Relaxed structures: P6/mmm YGa2(11-20) on Fm-3m Ag(110)

2 cells of YGa2(11-20) on 5 of Ag(110), with [0001] along [001]; the film is strained by +0.1% and −0.7% in the plane and +0.3% along its normal. The learned potential PET-MAD placed the film on the substrate, for up to three pairs of terminations. DFT then relaxed up to 6 Å on each side of the interface, with the rest of the substrate held and the rest of the film rigid, and the same atoms of each slab alone.

The strained slab of P6/mmm YGa2(11-20) alone (24 Ga and 12 Y atoms), relaxed in r2SCAN+rVV10:
36
Lattice="0 4.0827 0 -14.4344 0 0 0 0 24" pbc="T T F"
Ga -12.813 2.692 6.548
Ga -10.298 2.691 6.547
Ga -5.596 2.692 6.548
Ga -3.081 2.691 6.547
Y -7.947 0.65 6.803
Y -0.73 0.65 6.803
Y -11.556 0.651 8.845
Y -4.338 0.651 8.845
Ga -13.926 2.693 8.812
Ga -9.185 2.691 8.811
Ga -6.709 2.693 8.812
Ga -1.968 2.691 8.811
Y -7.947 0.652 10.913
Y -0.73 0.652 10.913
Ga -12.767 2.693 10.949
Ga -10.344 2.693 10.949
Ga -5.549 2.693 10.949
Ga -3.127 2.693 10.949
Ga -13.955 2.695 13.05
Ga -6.738 2.695 13.05
Y -11.555 0.653 13.069
Y -4.338 0.653 13.069
Ga -9.156 2.697 13.05
Ga -1.939 2.697 13.05
Y -7.949 0.649 15.176
Y -0.731 0.649 15.176
Ga -12.796 2.69 15.186
Ga -10.319 2.692 15.184
Ga -5.579 2.69 15.186
Ga -3.102 2.692 15.184
Y -11.554 0.65 17.161
Y -4.337 0.65 17.161
Ga -9.214 2.698 17.45
Ga -1.997 2.698 17.45
Ga -13.899 2.692 17.451
Ga -6.682 2.692 17.451
